Relaxed structures from a DFT study of these cases:
- a 2-atom Au cluster on bare tetragonal W2N(001), of the β-Mo2N type
- a single Au adatom on bare tetragonal W2N(001), of the β-Mo2N type
- a 3-atom Au cluster on bare tetragonal W2N(001), of the β-Mo2N type
- a 4-atom Au cluster on bare tetragonal W2N(001), of the β-Mo2N type
- a 5-atom Au cluster on bare tetragonal W2N(001), of the β-Mo2N type
- a 6-atom Au cluster on bare tetragonal W2N(001), of the β-Mo2N type

They can include metastable forms and reference structures, such as a clean host or a free molecule. Learned potentials proposed many of the starting structures, and made any amorphous part.

A slab (Au6N32W64, net moment 0.1 μB), relaxed in r2SCAN+rVV10 with the first 48 atoms held:
102
Lattice="12.1025 0 0 0 12.1025 0 0 0 24.8" pbc="T T F"
W 3.026 0 2
W 9.077 0 2
W 0 3.026 2
W 6.051 3.026 2
W 3.026 6.051 2
W 9.077 6.051 2
W 0 9.077 2
W 6.051 9.077 2
N 4.538 1.513 2.143
N 10.59 1.513 2.143
N 1.513 4.538 2.143
N 7.564 4.538 2.143
N 4.538 7.564 2.143
N 10.59 7.564 2.143
N 1.513 10.59 2.143
N 7.564 10.59 2.143
W 0 0 2.286
W 6.051 0 2.286
W 3.026 3.026 2.286
W 9.077 3.026 2.286
W 0 6.051 2.286
W 6.051 6.051 2.286
W 3.026 9.077 2.286
W 9.077 9.077 2.286
W 1.513 1.513 3.96
W 7.564 1.513 3.96
W 4.538 4.538 3.96
W 10.59 4.538 3.96
W 1.513 7.564 3.96
W 7.564 7.564 3.96
W 4.538 10.59 3.96
W 10.59 10.59 3.96
N 3.026 0 4.103
N 9.077 0 4.103
N 0 3.026 4.103
N 6.051 3.026 4.103
N 3.026 6.051 4.103
N 9.077 6.051 4.103
N 0 9.077 4.103
N 6.051 9.077 4.103
W 4.538 1.513 4.246
W 10.59 1.513 4.246
W 1.513 4.538 4.246
W 7.564 4.538 4.246
W 4.538 7.564 4.246
W 10.59 7.564 4.246
W 1.513 10.59 4.246
W 7.564 10.59 4.246
W 0.015 0.021 6.034
W 6.045 6.047 6.019
W 12.095 6.041 6.048
W 6.056 0.003 6.126
N 1.517 1.518 6.074
N 7.566 1.518 6.075
W 3.022 3.013 6.146
N 4.549 4.534 6.059
N 10.588 4.554 6.076
N 1.5 7.546 6.079
N 7.554 7.561 6.082
W 3.019 9.06 6.135
W 9.057 9.073 6.148
N 4.539 10.578 6.067
N 10.598 10.602 6.075
W 9.089 3.054 6.152
W 3.076 0.012 6.313
W 6.031 2.999 6.331
W 12.096 3.031 6.339
W 3.025 6.046 6.325
W 0.005 9.082 6.321
W 6.061 9.081 6.338
W 9.07 12.085 6.328
W 9.082 6.048 6.367
W 4.54 7.538 7.947
W 4.548 1.488 7.97
W 10.615 1.481 7.978
W 1.48 4.573 7.984
W 7.528 4.612 8.007
W 10.649 7.553 8.023
W 1.468 10.624 7.983
W 7.553 10.607 7.972
W 1.564 1.549 8.109
W 7.584 1.494 8.07
W 4.479 4.499 8.062
N 0.019 6.055 8.149
N 5.988 6.063 8.126
W 7.636 7.568 8.135
W 1.607 7.659 8.096
W 10.554 10.502 8.091
W 4.545 10.593 8.067
N 12.086 12.098 8.146
W 10.544 4.395 8.18
N 9.01 2.98 8.338
N 3.091 9.12 8.335
N 9.028 9.1 8.342
N 6.049 0.007 8.368
N 3.054 3.008 8.359
Au 0.062 2.889 9.909
Au 0.15 9.255 9.92
Au 8.133 6 10.262
Au 10.478 7.461 10.707
Au 10.493 4.689 10.851
Au 9.2 6.185 12.736

A slab (Au6N32W64), relaxed in RPBE with the first 48 atoms held:
102
Lattice="12.1025 0 0 0 12.1025 0 0 0 24.8" pbc="T T F"
W 3.026 0 2
W 9.077 0 2
W 0 3.026 2
W 6.051 3.026 2
W 3.026 6.051 2
W 9.077 6.051 2
W 0 9.077 2
W 6.051 9.077 2
N 4.538 1.513 2.143
N 10.59 1.513 2.143
N 1.513 4.538 2.143
N 7.564 4.538 2.143
N 4.538 7.564 2.143
N 10.59 7.564 2.143
N 1.513 10.59 2.143
N 7.564 10.59 2.143
W 0 0 2.286
W 6.051 0 2.286
W 3.026 3.026 2.286
W 9.077 3.026 2.286
W 0 6.051 2.286
W 6.051 6.051 2.286
W 3.026 9.077 2.286
W 9.077 9.077 2.286
W 1.513 1.513 3.96
W 7.564 1.513 3.96
W 4.538 4.538 3.96
W 10.59 4.538 3.96
W 1.513 7.564 3.96
W 7.564 7.564 3.96
W 4.538 10.59 3.96
W 10.59 10.59 3.96
N 3.026 0 4.103
N 9.077 0 4.103
N 0 3.026 4.103
N 6.051 3.026 4.103
N 3.026 6.051 4.103
N 9.077 6.051 4.103
N 0 9.077 4.103
N 6.051 9.077 4.103
W 4.538 1.513 4.246
W 10.59 1.513 4.246
W 1.513 4.538 4.246
W 7.564 4.538 4.246
W 4.538 7.564 4.246
W 10.59 7.564 4.246
W 1.513 10.59 4.246
W 7.564 10.59 4.246
N 1.514 1.52 6.123
N 7.571 1.52 6.132
N 4.541 4.533 6.109
N 10.585 4.548 6.13
W 6.053 6.057 6.139
N 1.504 7.554 6.133
N 7.565 7.56 6.128
N 4.545 10.582 6.12
N 10.591 10.594 6.128
W 0.01 0.019 6.153
W 6.062 0.002 6.2
W 3.014 3.017 6.204
W 9.091 3.054 6.228
W 12.088 6.039 6.181
W 3.018 9.062 6.199
W 9.06 9.063 6.223
W 3.064 0.01 6.375
W 6.041 3.012 6.393
W 12.096 3.035 6.42
W 3.027 6.051 6.39
W -0.001 9.079 6.394
W 6.056 9.078 6.405
W 9.073 12.09 6.398
W 9.086 6.05 6.455
W 4.548 1.496 8.069
W 10.61 1.497 8.096
W 1.496 4.546 8.101
W 4.503 4.513 8.143
W 7.541 4.596 8.133
W 4.528 7.554 8.058
W 1.486 10.601 8.09
W 7.559 10.602 8.081
W 1.538 1.535 8.196
W 7.565 1.492 8.162
W 7.596 7.54 8.229
W 1.562 7.638 8.187
W 10.627 7.565 8.165
W 10.585 10.533 8.18
W 4.541 10.601 8.152
W 10.575 4.444 8.291
N 0.031 6.052 8.329
N 5.977 6.063 8.299
N 12.094 12.096 8.322
N 9.023 2.991 8.439
N 3.075 9.106 8.443
N 9.032 9.102 8.439
N 6.045 0.002 8.501
N 3.062 3.006 8.458
Au 0.091 2.883 10.105
Au 0.166 9.263 10.116
Au 8.062 6.026 10.464
Au 10.439 7.493 10.959
Au 10.438 4.656 11.055
Au 9.114 6.157 13.022
